Relaxed structures from a DFT study of the reaction O-H* + Hf(OiPr)4 → O-Hf(OiPr)3* + iPrOH (first ligand exchange) on hydroxylated monoclinic HfO2(-111), with 2.3 terminal OH and 2.3 bridging OH per nm²

They can include metastable forms and reference structures, such as a clean host or a free molecule. Learned potentials proposed many of the starting structures, and made any amorphous part.

A slab (C9H32Hf37O81), relaxed in r2SCAN+rVV10 with the first 45 atoms held:
159
Lattice="11.8704 0 0 -4.9449 11.0328 0 0 0 32.5" pbc="T T F"
H 5.751 0.775 6.004
H 0.148 4.439 6
H 6.411 8.122 6.001
O 6.536 0.742 6.556
O 0.933 4.409 6.553
O 7.196 8.091 6.554
H 7.313 2.317 6.789
H 1.708 5.995 6.787
H -3.897 9.674 6.787
O 7.827 3.063 7.194
O 2.221 6.74 7.193
O -3.384 10.418 7.194
O 10.59 0.437 7.717
O 4.985 4.115 7.717
O -0.62 7.793 7.717
O 4.18 0.523 7.891
O -1.425 4.201 7.891
O 4.84 7.878 7.891
O 1.743 1.992 8.309
Hf 9.5 2.307 8.263
O 8.008 5.67 8.308
Hf 3.895 5.984 8.263
O 2.403 9.348 8.307
Hf -1.71 9.662 8.263
Hf 6.26 0.164 8.485
O 8.253 0.694 8.528
Hf 3.756 2.563 8.468
Hf 0.655 3.841 8.484
O 2.648 4.372 8.528
Hf -1.849 6.241 8.467
Hf 6.92 7.519 8.484
O -2.957 8.05 8.527
Hf 4.416 9.918 8.467
Hf 0.508 0.409 8.787
Hf 6.774 4.087 8.787
Hf 1.168 7.764 8.787
O 5.817 2.115 9.188
O 0.213 5.793 9.187
O 6.478 9.47 9.187
O -0.555 2.245 9.378
O 5.71 5.923 9.378
O 0.105 9.6 9.378
O 8.502 3.201 9.729
O 2.897 6.879 9.728
O -2.708 10.556 9.728
O 3.696 2.759 10.43
O -1.908 6.456 10.441
O 4.363 10.118 10.433
O 6.608 0.144 10.786
O 1.005 3.827 10.786
O 7.286 7.506 10.804
O 0.208 0.293 10.941
O 6.473 3.981 10.937
O 0.863 7.661 10.946
Hf 5.492 1.974 11.288
Hf -0.128 5.666 11.314
Hf 6.158 9.329 11.294
Hf -0.268 2.276 11.534
Hf 6 5.961 11.54
O 4.224 0.414 11.625
O -1.386 4.084 11.604
O 4.886 7.771 11.609
Hf 0.389 9.636 11.591
O 9.625 1.675 11.668
Hf 8.511 3.486 11.747
O 4.019 5.366 11.666
Hf 2.902 7.179 11.746
O -1.584 9.032 11.701
Hf -2.687 10.846 11.754
Hf 8.358 0.116 11.976
Hf 2.754 3.808 11.963
Hf -2.821 7.454 12.026
O 1.776 1.789 12.348
O 8.039 5.466 12.364
O 2.432 9.158 12.352
O 7.224 1.942 12.499
O 1.627 5.639 12.501
O -3.965 9.306 12.527
O 4.559 3.018 12.828
O 5.209 10.354 12.841
O -1.068 6.637 12.887
O -0.274 2.545 13.562
O 5.984 6.217 13.572
O 0.369 9.895 13.623
O 8.797 3.474 13.89
O 3.211 7.198 13.906
O 2.422 3.691 14.043
O -2.388 10.894 13.966
O -3.169 7.329 14.148
O 3.098 11.028 14.078
Hf 1.476 1.697 14.487
Hf 7.736 5.341 14.488
Hf 2.109 9.036 14.496
O 6.256 8.752 14.738
O 5.599 1.427 14.785
Hf 7.594 1.926 14.8
Hf 4.499 3.263 14.777
O 0.002 5.048 14.817
Hf 1.989 5.609 14.79
Hf -3.653 9.309 14.767
Hf 5.141 10.566 14.8
Hf -1.105 6.821 14.938
O 0.227 0.11 14.969
Hf -1.27 3.428 15.033
O 6.516 3.783 15.007
Hf 4.996 7.155 15.023
O 0.917 7.434 14.989
Hf -0.6 10.916 15.158
O 9.667 1.56 15.43
O 4.07 5.267 15.41
O -1.531 8.921 15.426
O 3.258 1.779 15.52
O 9.494 5.217 15.534
O 3.931 9.014 15.563
O 0.427 2.692 16.101
O 6.686 6.394 16.108
O 1.189 10.07 16.074
H 0.958 3.446 16.473
H 7.198 7.126 16.507
H 1.697 10.805 16.498
O 1.779 4.955 16.724
O 7.337 1.381 16.758
O -3.776 8.871 16.761
H 2.617 4.887 17.189
O -1.153 7.042 17.182
H 8.159 1.347 17.255
O -1.191 10.733 17.257
H -0.499 5.136 17.517
Hf -2.019 8.866 17.532
H 4.783 1.44 17.605
H 8.902 5.241 17.942
H 2.365 1.835 17.995
C -0.935 5.948 18.106
C 4.198 0.721 18.19
H 0.996 6.718 18.635
C -2.249 5.502 18.719
H 1.003 10.623 18.736
C 2.985 1.406 18.783
C 0.089 6.378 19.137
C 5.113 0.096 19.224
H 2.388 0.686 19.348
H -2.672 6.296 19.338
H 9.784 4.629 19.355
O -2.374 8.825 19.436
H 3.295 2.203 19.464
H 6.894 8.6 19.656
H 0.35 5.537 19.782
H -0.31 7.183 19.76
H -0.38 10.41 19.836
H 5.518 0.87 19.878
H -4.536 10.233 20.168
C 7.362 9.179 20.454
C -3.07 8.731 20.657
H -3.068 7.673 20.96
H 6.781 9.051 21.369
H -2.347 10.595 21.474
C -2.359 9.534 21.733
H -1.328 9.195 21.848
H -2.867 9.421 22.692

A slab (C9H32Hf37O81), relaxed in r2SCAN+rVV10 with the first 45 atoms held:
159
Lattice="11.8704 0 0 -4.9449 11.0328 0 0 0 32.5" pbc="T T F"
H 5.751 0.775 6.004
H 0.148 4.439 6
H 6.411 8.122 6.001
O 6.536 0.742 6.556
O 0.933 4.409 6.553
O 7.196 8.091 6.554
H 7.313 2.317 6.789
H 1.708 5.995 6.787
H -3.897 9.674 6.787
O 7.827 3.063 7.194
O 2.221 6.74 7.193
O -3.384 10.418 7.194
O 10.59 0.437 7.717
O 4.985 4.115 7.717
O -0.62 7.793 7.717
O 4.18 0.523 7.891
O -1.425 4.201 7.891
O 4.84 7.878 7.891
O 1.743 1.992 8.309
Hf 9.5 2.307 8.263
O 8.008 5.67 8.308
Hf 3.895 5.984 8.263
O 2.403 9.348 8.307
Hf -1.71 9.662 8.263
Hf 6.26 0.164 8.485
O 8.253 0.694 8.528
Hf 3.756 2.563 8.468
Hf 0.655 3.841 8.484
O 2.648 4.372 8.528
Hf -1.849 6.241 8.467
Hf 6.92 7.519 8.484
O -2.957 8.05 8.527
Hf 4.416 9.918 8.467
Hf 0.508 0.409 8.787
Hf 6.774 4.087 8.787
Hf 1.168 7.764 8.787
O 5.817 2.115 9.188
O 0.213 5.793 9.187
O 6.478 9.47 9.187
O -0.555 2.245 9.378
O 5.71 5.923 9.378
O 0.105 9.6 9.378
O 8.502 3.201 9.729
O 2.897 6.879 9.728
O -2.708 10.556 9.728
O 3.696 2.759 10.429
O -1.908 6.456 10.441
O 4.363 10.118 10.433
O 6.608 0.144 10.786
O 1.005 3.827 10.786
O 7.286 7.506 10.804
O 0.208 0.293 10.941
O 6.473 3.981 10.937
O 0.863 7.661 10.946
Hf 5.493 1.973 11.288
Hf -0.128 5.666 11.314
Hf 6.158 9.329 11.294
Hf -0.268 2.276 11.533
Hf 6.001 5.961 11.54
O 4.224 0.413 11.625
O -1.386 4.084 11.603
O 4.886 7.771 11.609
Hf 0.389 9.636 11.591
O 9.625 1.675 11.668
Hf 8.511 3.486 11.747
O 4.019 5.366 11.666
Hf 2.902 7.18 11.745
O -1.583 9.032 11.701
Hf -2.688 10.846 11.754
Hf 8.358 0.117 11.976
Hf 2.754 3.808 11.962
Hf -2.821 7.454 12.026
O 1.776 1.789 12.346
O 8.039 5.466 12.365
O 2.431 9.158 12.353
O 7.225 1.941 12.499
O 1.628 5.64 12.501
O -3.965 9.306 12.527
O 4.559 3.018 12.826
O 5.208 10.354 12.841
O -1.067 6.638 12.887
O -0.274 2.547 13.561
O 5.985 6.218 13.572
O 0.367 9.895 13.625
O 8.797 3.475 13.891
O 3.211 7.199 13.906
O 2.422 3.691 14.041
O -2.388 10.893 13.965
O -3.168 7.329 14.149
O 3.098 11.028 14.079
Hf 1.475 1.697 14.485
Hf 7.737 5.341 14.489
Hf 2.109 9.037 14.497
O 6.255 8.752 14.737
O 5.6 1.426 14.787
Hf 7.594 1.926 14.802
Hf 4.5 3.263 14.775
O 0.002 5.049 14.818
Hf 1.989 5.609 14.787
Hf -3.653 9.309 14.767
Hf 5.14 10.566 14.8
Hf -1.105 6.822 14.94
O 0.227 0.11 14.967
Hf -1.27 3.429 15.033
O 6.517 3.783 15.006
Hf 4.996 7.156 15.023
O 0.917 7.433 14.991
Hf -0.601 10.916 15.16
O 9.668 1.56 15.43
O 4.071 5.266 15.406
O -1.535 8.924 15.43
O 3.258 1.778 15.516
O 9.494 5.217 15.538
O 3.93 9.014 15.564
O 0.428 2.691 16.099
O 6.686 6.394 16.108
O 1.187 10.069 16.078
H 0.96 3.445 16.47
H 7.196 7.124 16.509
H 1.696 10.801 16.505
O 1.787 4.943 16.718
O 7.341 1.384 16.76
O -3.779 8.872 16.761
H 2.628 4.873 17.178
O -1.151 7.05 17.179
H 8.165 1.35 17.254
O -1.197 10.736 17.263
H -0.466 5.152 17.499
Hf -2.025 8.87 17.539
H 4.854 1.401 17.592
H 2.45 1.929 17.913
H 8.955 5.23 17.996
C -0.891 5.962 18.099
C 4.218 0.728 18.179
H 1.066 6.714 18.548
C 3.028 1.488 18.725
C -2.179 5.5 18.754
H 0.946 10.556 18.805
C 0.168 6.412 19.086
C 5.075 0.091 19.255
H 2.381 0.815 19.29
H 3.363 2.284 19.395
H -1.985 4.626 19.381
H -2.595 6.285 19.387
O -2.401 8.81 19.438
H -0.199 7.249 19.686
H 0.43 5.593 19.761
H 5.509 0.866 19.89
H -0.47 10.458 19.879
H -4.394 10.322 20.237
H 8.013 7.902 20.531
C -3.078 8.666 20.668
C -3.75 9.974 21.047
H -2.999 10.74 21.251
H -1.679 7.229 21.487
C -2.114 8.194 21.745
H -1.303 8.917 21.865
H -4.359 9.845 21.944
H -2.63 8.093 22.702

A slab (C9H32Hf37O81), relaxed in r2SCAN+rVV10 with the first 45 atoms held:
159
Lattice="11.8704 0 0 -4.9449 11.0328 0 0 0 32.5" pbc="T T F"
H 5.751 0.775 6.004
H 0.148 4.439 6
H 6.411 8.122 6.001
O 6.536 0.742 6.556
O 0.933 4.409 6.553
O 7.196 8.091 6.554
H 7.313 2.317 6.789
H 1.708 5.995 6.787
H -3.897 9.674 6.787
O 7.827 3.063 7.194
O 2.221 6.74 7.193
O -3.384 10.418 7.194
O 10.59 0.437 7.717
O 4.985 4.115 7.717
O -0.62 7.793 7.717
O 4.18 0.523 7.891
O -1.425 4.201 7.891
O 4.84 7.878 7.891
O 1.743 1.992 8.309
Hf 9.5 2.307 8.263
O 8.008 5.67 8.308
Hf 3.895 5.984 8.263
O 2.403 9.348 8.307
Hf -1.71 9.662 8.263
Hf 6.26 0.164 8.485
O 8.253 0.694 8.528
Hf 3.756 2.563 8.468
Hf 0.655 3.841 8.484
O 2.648 4.372 8.528
Hf -1.849 6.241 8.467
Hf 6.92 7.519 8.484
O -2.957 8.05 8.527
Hf 4.416 9.918 8.467
Hf 0.508 0.409 8.787
Hf 6.774 4.087 8.787
Hf 1.168 7.764 8.787
O 5.817 2.116 9.188
O 0.213 5.793 9.187
O 6.478 9.47 9.187
O -0.556 2.245 9.378
O 5.71 5.923 9.378
O 0.104 9.6 9.378
O 8.502 3.201 9.728
O 2.897 6.879 9.728
O -2.708 10.556 9.728
O 3.696 2.758 10.43
O -1.908 6.456 10.441
O 4.363 10.119 10.433
O 6.608 0.144 10.786
O 1.004 3.827 10.786
O 7.286 7.506 10.804
O 0.208 0.293 10.941
O 6.474 3.981 10.937
O 0.863 7.661 10.946
Hf 5.492 1.974 11.288
Hf -0.128 5.666 11.314
Hf 6.158 9.329 11.294
Hf -0.268 2.275 11.533
Hf 6 5.961 11.54
O 4.223 0.413 11.625
O -1.386 4.084 11.604
O 4.886 7.771 11.609
Hf 0.389 9.636 11.591
O 9.625 1.674 11.666
Hf 8.511 3.486 11.747
O 4.019 5.366 11.665
Hf 2.902 7.18 11.745
O -1.584 9.032 11.7
Hf -2.688 10.845 11.754
Hf 8.358 0.116 11.976
Hf 2.754 3.808 11.962
Hf -2.821 7.454 12.026
O 1.776 1.789 12.347
O 8.039 5.466 12.365
O 2.432 9.158 12.352
O 7.224 1.941 12.498
O 1.627 5.64 12.501
O -3.966 9.306 12.528
O 4.559 3.018 12.827
O 5.209 10.354 12.841
O -1.068 6.637 12.886
O -0.275 2.543 13.561
O 5.984 6.219 13.572
O 0.369 9.894 13.623
O 8.796 3.473 13.89
O 3.211 7.199 13.905
O 2.422 3.691 14.042
O -2.389 10.893 13.967
O -3.167 7.329 14.15
O 3.098 11.029 14.078
Hf 1.475 1.697 14.485
Hf 7.736 5.341 14.488
Hf 2.109 9.036 14.496
O 6.256 8.752 14.74
O 5.599 1.427 14.785
Hf 7.593 1.926 14.803
Hf 4.499 3.264 14.776
O 0.002 5.047 14.815
Hf 1.988 5.609 14.789
Hf -3.654 9.309 14.77
Hf 5.14 10.566 14.8
Hf -1.104 6.819 14.937
O 0.227 0.11 14.971
Hf -1.271 3.427 15.032
O 6.516 3.784 15.006
Hf 4.996 7.155 15.023
O 0.917 7.433 14.99
Hf -0.6 10.918 15.157
O 9.666 1.56 15.432
O 4.069 5.266 15.409
O -1.528 8.923 15.43
O 3.257 1.78 15.517
O 9.494 5.215 15.534
O 3.931 9.014 15.563
O 0.427 2.692 16.099
O 6.686 6.393 16.108
O 1.188 10.068 16.075
H 0.958 3.447 16.47
H 7.196 7.123 16.511
H 1.694 10.801 16.504
O 1.778 4.952 16.721
O 7.335 1.386 16.76
O -3.774 8.867 16.765
H 2.617 4.882 17.185
O -1.152 7.035 17.182
H 8.157 1.354 17.258
O -1.192 10.736 17.251
H -0.519 5.121 17.513
Hf -2.013 8.863 17.529
H 4.709 1.479 17.615
H 2.273 1.792 17.953
H 8.896 5.241 17.956
C -0.939 5.941 18.105
C 4.138 0.741 18.19
H 1.014 6.666 18.61
C -2.255 5.515 18.728
C 2.89 1.385 18.754
H 0.962 10.696 18.783
C 0.102 6.362 19.122
C 5.056 0.16 19.249
H 2.304 0.647 19.307
H -2.672 6.326 19.328
H 3.158 2.193 19.439
H 9.772 4.655 19.385
O -2.324 8.92 19.438
H -0.273 7.189 19.73
H 0.341 5.528 19.786
H 5.437 0.962 19.885
H 7.029 9.471 19.922
H -0.426 10.476 19.874
H 7.32 7.798 20.414
C 7.505 8.843 20.676
C -2.871 9.112 20.721
H -2.71 10.166 20.997
H -2.297 7.183 21.505
H 7.043 9.045 21.645
C -2.154 8.24 21.738
H -1.083 8.45 21.738
H -2.541 8.428 22.741

A slab (C9H32Hf37O81), relaxed in r2SCAN+rVV10 with the first 45 atoms held:
159
Lattice="11.8704 0 0 -4.9449 11.0328 0 0 0 32.5" pbc="T T F"
H 5.751 0.775 6.004
H 0.148 4.439 6
H 6.411 8.122 6.001
O 6.536 0.742 6.556
O 0.933 4.409 6.553
O 7.196 8.091 6.554
H 7.313 2.317 6.789
H 1.708 5.995 6.787
H -3.897 9.674 6.787
O 7.827 3.063 7.194
O 2.221 6.74 7.193
O -3.384 10.418 7.194
O 10.59 0.437 7.717
O 4.985 4.115 7.717
O -0.62 7.793 7.717
O 4.18 0.523 7.891
O -1.425 4.201 7.891
O 4.84 7.878 7.891
O 1.743 1.992 8.309
Hf 9.5 2.307 8.263
O 8.008 5.67 8.308
Hf 3.895 5.984 8.263
O 2.403 9.348 8.307
Hf -1.71 9.662 8.263
Hf 6.26 0.164 8.485
O 8.253 0.694 8.528
Hf 3.756 2.563 8.468
Hf 0.655 3.841 8.484
O 2.648 4.372 8.528
Hf -1.849 6.241 8.467
Hf 6.92 7.519 8.484
O -2.957 8.05 8.527
Hf 4.416 9.918 8.467
Hf 0.508 0.409 8.787
Hf 6.774 4.087 8.787
Hf 1.168 7.764 8.787
O 5.817 2.116 9.188
O 0.213 5.793 9.187
O 6.478 9.47 9.187
O -0.556 2.245 9.378
O 5.71 5.923 9.378
O 0.104 9.6 9.378
O 8.502 3.201 9.728
O 2.897 6.879 9.728
O -2.708 10.556 9.728
O 3.696 2.758 10.43
O -1.908 6.456 10.441
O 4.363 10.118 10.433
O 6.608 0.144 10.786
O 1.004 3.827 10.786
O 7.286 7.506 10.804
O 0.208 0.293 10.941
O 6.474 3.981 10.937
O 0.863 7.661 10.946
Hf 5.492 1.973 11.288
Hf -0.128 5.666 11.314
Hf 6.158 9.329 11.294
Hf -0.269 2.275 11.533
Hf 6 5.961 11.54
O 4.224 0.413 11.626
O -1.386 4.084 11.604
O 4.886 7.771 11.609
Hf 0.389 9.636 11.591
O 9.625 1.675 11.667
Hf 8.51 3.486 11.747
O 4.02 5.366 11.666
Hf 2.902 7.18 11.745
O -1.584 9.032 11.701
Hf -2.688 10.845 11.754
Hf 8.358 0.116 11.976
Hf 2.754 3.808 11.962
Hf -2.821 7.454 12.026
O 1.775 1.788 12.347
O 8.039 5.466 12.365
O 2.432 9.158 12.352
O 7.224 1.941 12.498
O 1.628 5.64 12.5
O -3.966 9.306 12.529
O 4.559 3.019 12.826
O 5.209 10.354 12.842
O -1.067 6.638 12.886
O -0.275 2.543 13.562
O 5.985 6.219 13.572
O 0.369 9.894 13.623
O 8.796 3.474 13.891
O 3.212 7.198 13.905
O 2.422 3.692 14.041
O -2.389 10.892 13.967
O -3.166 7.33 14.149
O 3.098 11.029 14.079
Hf 1.475 1.697 14.485
Hf 7.736 5.341 14.489
Hf 2.109 9.036 14.497
O 6.256 8.752 14.74
O 5.599 1.427 14.785
Hf 7.594 1.926 14.803
Hf 4.499 3.264 14.775
O 0.002 5.047 14.814
Hf 1.989 5.609 14.787
Hf -3.653 9.308 14.771
Hf 5.14 10.566 14.801
Hf -1.103 6.819 14.937
O 0.227 0.109 14.972
Hf -1.27 3.428 15.033
O 6.516 3.784 15.006
Hf 4.996 7.155 15.023
O 0.917 7.433 14.989
Hf -0.6 10.918 15.157
O 9.666 1.559 15.432
O 4.07 5.266 15.408
O -1.528 8.922 15.43
O 3.256 1.78 15.517
O 9.495 5.216 15.535
O 3.93 9.014 15.563
O 0.428 2.692 16.099
O 6.686 6.393 16.108
O 1.188 10.068 16.075
H 0.96 3.448 16.469
H 7.196 7.123 16.511
H 1.692 10.801 16.506
O 1.782 4.947 16.719
O 7.333 1.385 16.761
O -3.773 8.863 16.765
H 2.621 4.877 17.182
O -1.148 7.036 17.18
H 8.155 1.353 17.258
O -1.194 10.737 17.251
H -0.501 5.125 17.503
Hf -2.012 8.861 17.529
H 4.655 1.504 17.627
H 2.21 1.748 17.949
H 8.915 5.239 17.966
C -0.92 5.941 18.1
C 4.103 0.749 18.197
H 1.032 6.679 18.588
C -2.228 5.505 18.733
C 2.833 1.357 18.753
H 0.958 10.762 18.797
C 0.127 6.366 19.109
C 5.029 0.19 19.259
H 2.265 0.602 19.302
H -2.641 6.308 19.348
H 3.072 2.171 19.441
H -2.062 4.638 19.377
O -2.323 8.909 19.438
H -0.248 7.188 19.724
H 0.38 5.531 19.766
H 5.373 0.997 19.908
H -0.433 10.479 19.869
H 7.007 9.301 19.962
H 7.413 7.655 20.465
C 7.535 8.712 20.713
C -2.86 9.076 20.729
H -2.762 10.139 20.996
H -2.151 7.193 21.515
C -2.071 8.259 21.739
H -1.016 8.536 21.718
H 7.078 8.894 21.688
H -2.452 8.428 22.747
